Relaxed structures: Pm-3m LaCd(110) on Pm-3m CoAl(110)

1 cell of LaCd(110) on 2 of CoAl(110), with [001] along [1-10]; the film is strained by +2.0% and +2.0% in the plane and −1.9% along its normal. The learned potential PET-MAD placed the film on the substrate, for up to three pairs of terminations. DFT then relaxed up to 6 Å on each side of the interface, with the rest of the substrate held and the rest of the film rigid, and the same atoms of each slab alone.

The interface (12 Al, 5 Cd, 12 Co and 5 La atoms), relaxed in r2SCAN+rVV10:
34
Lattice="0 3.9832 0 -5.633 0 0 0 0 38.4" pbc="T T F"
Al -4.224 0.005 7.616
Al -1.408 0.005 7.616
Co -5.632 1.994 7.774
Co -2.816 1.994 7.774
Al -4.225 1.991 9.665
Al -1.408 1.991 9.665
Co -2.816 3.982 9.711
Co 0 3.982 9.711
Al -4.225 0 11.659
Al -1.409 0 11.659
Co -2.816 1.992 11.669
Co 0 1.992 11.669
Al -1.407 1.992 13.65
Co -5.632 0 13.664
Co -2.816 0 13.658
Al -4.225 1.992 13.65
Co -5.632 1.992 15.624
Co -2.815 1.992 15.639
Al -4.2 0 15.662
Al -1.43 0 15.661
Co -5.631 0.001 17.578
Al -4.226 1.992 17.639
Al -1.402 1.992 17.639
Co -2.813 0.001 17.72
La -5.626 0.005 20.025
Cd -2.811 1.997 20.047
La -2.842 0.004 22.723
Cd -0.035 1.996 22.843
La -5.627 0.005 25.501
Cd -2.81 1.997 25.501
La -2.813 0.001 28.149
Cd -5.629 1.999 28.274
Cd -2.803 1.995 30.782
La -5.621 0.005 30.872

The strained slab of Pm-3m LaCd(110) alone (5 Cd and 5 La atoms), relaxed in r2SCAN+rVV10:
10
Lattice="0 3.9832 0 -5.633 0 0 0 0 24" pbc="T T F"
Cd -2.74 2.001 6.625
La -5.556 0.009 6.655
La -2.742 0.009 9.264
Cd -5.56 2.001 9.264
La -5.558 0.009 11.997
Cd -2.742 2.001 11.997
La -2.744 0.005 14.645
Cd -5.56 2.003 14.771
Cd -2.734 1.999 17.278
La -5.552 0.009 17.368
